Relaxed structures: R-3m Sb2Te3(0001) on P42/n Ag4SiO4(101)

4 cells of Sb2Te3(0001) on 1 of Ag4SiO4(101), with [10-10] along [010]; the film is strained by +2.2% and −0.3% in the plane and −1.0% along its normal. The learned potential PET-MAD placed the film on the substrate, for up to three pairs of terminations. DFT then relaxed up to 6 Å on each side of the interface, with the rest of the substrate held and the rest of the film rigid, and the same atoms of each slab alone.

The interface (48 Ag, 48 O, 24 Sb, 12 Si and 36 Te atoms), relaxed in r2SCAN+rVV10:
168
Lattice="7.3961 0 0 0 8.7504 0 0 0 67.2" pbc="T T F"
O 0.759 3.264 7.375
Ag 1.616 1.443 7.559
Ag 5.052 5.008 7.609
O 2.464 8.317 7.729
O 4.976 0.315 8.23
Ag 4.138 2.467 8.321
Ag 0.98 6.978 8.31
O 7.091 5.389 8.636
Si 0.152 3.791 8.761
Si 3.741 8.165 8.763
O 4.182 6.602 8.898
O 6.176 2.993 9.194
Ag 2.92 4.978 9.463
Ag 6.529 0.443 9.642
O 1.25 3.72 9.989
O 3.211 8.69 10.248
Ag 2.342 1.916 10.358
Ag 6.147 6.161 10.463
Ag 5.088 3.384 11.004
O 0.452 0.692 11.292
Ag 1.316 7.492 11.402
O 2.425 5.73 11.75
Ag 4.534 0.236 11.866
O 4.966 6.502 12.225
Ag 0.804 4.439 12.29
O 6.903 2.802 12.651
Si 0 1.245 12.763
Si 3.698 5.62 12.763
O 4.191 4.064 12.875
O 6.14 0.334 13.283
Ag 2.895 2.44 13.287
Ag 6.593 6.607 13.617
O 1.256 1.167 13.809
Ag 2.408 8.172 14.145
O 3.205 6.187 14.217
Ag 6.106 3.588 14.475
Ag 4.989 0.779 15.003
Ag 1.29 4.945 15.333
O 0.493 6.93 15.261
O 2.442 3.2 15.669
Ag 4.501 6.51 15.86
Ag 0.803 1.926 16.191
O 4.954 4.033 16.195
O 6.903 0.303 16.603
Si 3.698 3.121 16.715
Si 0 7.497 16.715
O 4.191 1.565 16.827
O 6.14 6.585 17.235
Ag 2.895 8.692 17.24
Ag 6.593 4.108 17.57
O 1.256 7.418 17.762
Ag 2.408 5.673 18.097
O 3.205 3.688 18.169
Ag 6.106 1.089 18.427
Ag 4.989 7.03 18.955
O 0.493 4.431 19.213
Ag 1.29 2.446 19.285
O 2.442 0.701 19.621
Ag 4.501 4.011 19.813
O 4.954 1.534 20.148
Ag 0.803 8.178 20.143
O 6.903 6.555 20.555
Si 3.698 0.623 20.668
Si 0 4.998 20.668
O 4.191 7.816 20.779
O 6.14 4.086 21.187
Ag 2.895 6.193 21.192
Ag 6.593 1.609 21.522
O 1.256 4.919 21.714
Ag 2.408 3.174 22.05
O 3.205 1.189 22.122
Ag 6.106 7.341 22.38
Ag 4.989 4.531 22.908
O 0.493 1.933 23.166
Ag 1.29 8.698 23.238
O 2.442 6.953 23.573
Ag 4.501 1.512 23.765
Ag 0.803 5.679 24.095
O 4.954 7.786 24.1
O 6.903 4.056 24.508
Si 0 2.499 24.62
Si 3.698 6.874 24.62
O 4.191 5.317 24.732
O 6.137 1.597 25.141
Ag 2.902 3.678 25.121
Ag 6.575 7.858 25.474
O 1.263 2.401 25.655
Ag 2.394 0.641 25.984
O 3.237 7.431 26.093
Ag 6.066 4.8 26.338
Ag 4.964 1.988 26.875
Ag 1.282 6.177 27.132
O 0.465 8.157 27.11
O 2.454 4.438 27.483
Ag 4.554 7.736 27.755
Ag 0.758 3.2 27.962
O 4.972 5.235 28.093
O 6.896 1.547 28.422
Si 3.667 4.381 28.589
Si 7.356 8.736 28.567
O 4.145 2.799 28.714
Ag 2.791 1.245 29.039
O 6.139 7.854 29.183
Ag 6.72 5.59 29.434
O 1.282 8.644 29.557
Ag 2.259 6.788 29.805
O 3.176 4.926 30.033
Ag 6.096 2.771 30.125
Te 0.357 1.326 32.012
Te 4.129 3.399 32.02
Te 0.334 5.566 31.959
Te 4.113 7.884 31.971
Sb 5.302 1.314 33.701
Sb 1.515 3.391 33.707
Sb 5.293 5.666 33.671
Sb 1.683 7.841 33.697
Te 2.772 1.227 35.621
Te 6.506 3.463 35.657
Te 2.795 5.667 35.666
Te 6.524 7.767 35.723
Sb 0.294 1.252 37.641
Sb 3.992 3.44 37.641
Sb 0.294 5.628 37.641
Sb 3.992 7.815 37.641
Te 5.217 1.254 39.324
Te 1.519 3.441 39.324
Te 5.217 5.629 39.324
Te 1.519 7.816 39.324
Te 2.8 1.254 42.32
Te 6.498 3.441 42.32
Te 2.8 5.629 42.32
Te 6.498 7.816 42.32
Sb 0.324 1.254 44.001
Sb 4.022 3.441 44.001
Sb 0.324 5.629 44.001
Sb 4.022 7.816 44.001
Te 5.241 1.254 45.958
Te 1.543 3.441 45.958
Te 5.241 5.629 45.958
Te 1.543 7.816 45.958
Sb 2.759 1.252 47.915
Sb 6.457 3.44 47.915
Sb 2.759 5.628 47.915
Sb 6.457 7.815 47.915
Te 0.287 1.254 49.598
Te 3.985 3.441 49.598
Te 0.287 5.629 49.598
Te 3.985 7.816 49.598
Te 5.266 1.254 52.594
Te 1.568 3.441 52.594
Te 5.266 5.629 52.594
Te 1.568 7.816 52.594
Sb 2.789 1.254 54.275
Sb 6.487 3.441 54.275
Sb 2.789 5.629 54.275
Sb 6.487 7.816 54.275
Te 0.291 1.255 56.225
Te 3.989 3.443 56.225
Te 0.291 5.63 56.225
Te 3.989 7.818 56.225
Sb 5.191 1.254 58.183
Sb 1.493 3.441 58.183
Sb 5.191 5.629 58.183
Sb 1.493 7.816 58.183
Te 2.709 1.254 59.858
Te 6.407 3.441 59.858
Te 2.709 5.629 59.858
Te 6.407 7.817 59.858

The strained slab of R-3m Sb2Te3(0001) alone (24 Sb and 36 Te atoms), relaxed in r2SCAN+rVV10:
60
Lattice="7.3961 0 0 0 8.7504 0 0 0 40.96" pbc="T T F"
Te 0.375 1.247 6.583
Te 4.075 3.433 6.581
Te 0.373 5.623 6.584
Te 4.072 7.809 6.58
Sb 5.287 1.244 8.255
Sb 1.592 3.435 8.255
Sb 5.285 5.622 8.258
Sb 1.59 7.81 8.256
Te 2.794 1.249 10.215
Te 6.492 3.434 10.214
Te 2.792 5.624 10.217
Te 6.493 7.812 10.214
Sb 0.289 1.247 12.164
Sb 3.987 3.434 12.164
Sb 0.289 5.622 12.164
Sb 3.987 7.81 12.164
Te 5.213 1.248 13.847
Te 1.515 3.436 13.847
Te 5.213 5.623 13.847
Te 1.515 7.811 13.847
Te 2.796 1.248 16.842
Te 6.494 3.436 16.842
Te 2.796 5.623 16.842
Te 6.494 7.811 16.842
Sb 0.319 1.248 18.524
Sb 4.017 3.436 18.524
Sb 0.319 5.623 18.524
Sb 4.017 7.811 18.524
Te 5.236 1.248 20.48
Te 1.538 3.436 20.48
Te 5.236 5.623 20.48
Te 1.538 7.811 20.48
Sb 2.754 1.247 22.438
Sb 6.452 3.434 22.438
Sb 2.754 5.622 22.438
Sb 6.452 7.81 22.438
Te 0.282 1.248 24.121
Te 3.98 3.436 24.121
Te 0.282 5.623 24.121
Te 3.98 7.811 24.121
Te 5.261 1.248 27.116
Te 1.563 3.436 27.116
Te 5.261 5.623 27.116
Te 1.563 7.811 27.116
Sb 2.784 1.248 28.798
Sb 6.483 3.436 28.798
Sb 2.784 5.623 28.798
Sb 6.483 7.811 28.798
Te 0.286 1.249 30.747
Te 3.984 3.437 30.747
Te 0.286 5.625 30.747
Te 3.984 7.812 30.747
Sb 5.187 1.248 32.705
Sb 1.489 3.436 32.705
Sb 5.187 5.623 32.705
Sb 1.489 7.811 32.705
Te 2.705 1.248 34.38
Te 6.403 3.436 34.38
Te 2.705 5.623 34.38
Te 6.403 7.811 34.38

The interface (48 Ag, 48 O, 24 Sb, 12 Si and 36 Te atoms), relaxed in r2SCAN+rVV10:
168
Lattice="7.3961 0 0 0 8.7504 0 0 0 67.2" pbc="T T F"
Ag 6.712 8.604 7.272
O 0.667 3.166 7.423
Ag 1.577 1.387 7.607
O 2.452 8.267 7.767
O 4.871 0.406 8.283
Ag 1.083 6.804 8.256
Ag 4.123 2.648 8.438
O 7.098 5.382 8.679
Si 0.122 3.794 8.805
Si 3.706 8.124 8.841
O 4.222 6.611 8.928
O 6.191 2.985 9.334
Ag 2.97 5.006 9.482
Ag 6.347 0.577 9.9
O 1.305 3.734 9.979
O 3.192 8.706 10.303
Ag 2.32 1.918 10.388
Ag 6.059 6.109 10.449
Ag 5.09 3.403 11.11
O 0.46 0.684 11.389
Ag 1.295 7.472 11.501
O 2.426 5.729 11.838
Ag 4.45 0.204 12.019
Ag 0.807 4.42 12.313
O 4.973 6.487 12.294
O 6.903 2.802 12.74
Si 0 1.245 12.852
Si 3.698 5.62 12.852
O 4.191 4.064 12.964
O 6.14 0.334 13.372
Ag 2.895 2.44 13.377
Ag 6.593 6.607 13.707
O 1.256 1.167 13.899
Ag 2.408 8.172 14.234
O 3.205 6.187 14.306
Ag 6.106 3.588 14.564
Ag 4.989 0.779 15.092
Ag 1.29 4.945 15.422
O 0.493 6.93 15.35
O 2.442 3.2 15.758
Ag 4.501 6.51 15.95
Ag 0.803 1.926 16.28
O 4.954 4.033 16.285
O 6.903 0.303 16.692
Si 3.698 3.121 16.805
Si 0 7.497 16.805
O 4.191 1.565 16.916
O 6.14 6.585 17.324
Ag 2.895 8.692 17.329
Ag 6.593 4.108 17.659
O 1.256 7.418 17.851
Ag 2.408 5.673 18.186
O 3.205 3.688 18.259
Ag 6.106 1.089 18.517
Ag 4.989 7.03 19.045
O 0.493 4.431 19.302
Ag 1.29 2.446 19.375
O 2.442 0.701 19.71
Ag 4.501 4.011 19.902
O 4.954 1.534 20.237
Ag 0.803 8.178 20.232
O 6.903 6.555 20.645
Si 3.698 0.623 20.757
Si 0 4.998 20.757
O 4.191 7.816 20.869
O 6.14 4.086 21.277
Ag 2.895 6.193 21.281
Ag 6.593 1.609 21.612
O 1.256 4.919 21.803
Ag 2.408 3.174 22.139
O 3.205 1.189 22.211
Ag 6.106 7.341 22.469
Ag 4.989 4.531 22.997
O 0.493 1.933 23.255
Ag 1.29 8.698 23.327
O 2.442 6.953 23.663
Ag 4.501 1.512 23.855
Ag 0.803 5.679 24.185
O 4.954 7.786 24.189
O 6.903 4.056 24.597
Si 0 2.499 24.709
Si 3.698 6.874 24.709
O 4.191 5.317 24.821
O 6.14 1.591 25.229
Ag 2.897 3.685 25.231
Ag 6.575 7.854 25.559
O 1.258 2.404 25.75
Ag 2.402 0.652 26.058
O 3.232 7.434 26.179
Ag 6.081 4.816 26.433
Ag 5.033 2.037 26.971
Ag 1.299 6.179 27.221
O 0.456 8.158 27.198
O 2.472 4.445 27.593
Ag 4.55 7.725 27.837
Ag 0.749 3.239 28.108
O 4.996 5.23 28.198
Si 7.381 0.01 28.65
O 6.934 1.575 28.604
Si 3.698 4.365 28.69
O 4.141 2.77 28.774
Ag 2.751 1.241 29.081
O 6.116 7.939 29.286
Ag 6.79 5.632 29.485
O 1.301 8.594 29.642
Ag 2.239 6.727 29.908
O 3.212 4.89 30.142
Ag 5.369 1.368 30.388
Te 0.374 1.241 32.12
Te 4.106 3.287 32.13
Te 0.308 5.488 32.073
Te 4.106 7.846 32.062
Sb 6.571 7.736 33.727
Sb 2.944 1.186 33.823
Sb 6.532 3.275 33.811
Sb 2.902 5.574 33.849
Te 5.318 5.589 35.74
Te 5.372 1.143 35.784
Te 1.692 3.398 35.765
Te 1.655 7.685 35.766
Sb 0.47 1.169 37.737
Sb 4.168 3.357 37.737
Sb 0.47 5.544 37.737
Sb 4.168 7.732 37.737
Te 2.943 1.17 39.42
Te 6.641 3.358 39.42
Te 2.943 5.545 39.42
Te 6.641 7.733 39.42
Te 5.36 1.17 42.415
Te 1.661 3.358 42.415
Te 5.36 5.545 42.415
Te 1.661 7.733 42.415
Sb 0.44 1.17 44.097
Sb 4.138 3.358 44.097
Sb 0.44 5.545 44.097
Sb 4.138 7.733 44.097
Te 2.919 1.17 46.053
Te 6.617 3.358 46.053
Te 2.919 5.545 46.053
Te 6.617 7.733 46.053
Sb 5.401 1.169 48.011
Sb 1.703 3.357 48.011
Sb 5.401 5.544 48.011
Sb 1.703 7.732 48.011
Te 0.477 1.17 49.694
Te 4.175 3.358 49.694
Te 0.477 5.545 49.694
Te 4.175 7.733 49.694
Te 2.894 1.17 52.69
Te 6.592 3.358 52.69
Te 2.894 5.545 52.69
Te 6.592 7.733 52.69
Sb 5.371 1.17 54.371
Sb 1.673 3.358 54.371
Sb 5.371 5.545 54.371
Sb 1.673 7.733 54.371
Te 0.473 1.172 56.32
Te 4.171 3.359 56.32
Te 0.473 5.547 56.32
Te 4.171 7.734 56.32
Sb 2.968 1.17 58.278
Sb 6.667 3.358 58.278
Sb 2.968 5.545 58.278
Sb 6.667 7.733 58.278
Te 5.451 1.17 59.953
Te 1.753 3.358 59.953
Te 5.451 5.546 59.953
Te 1.753 7.733 59.953
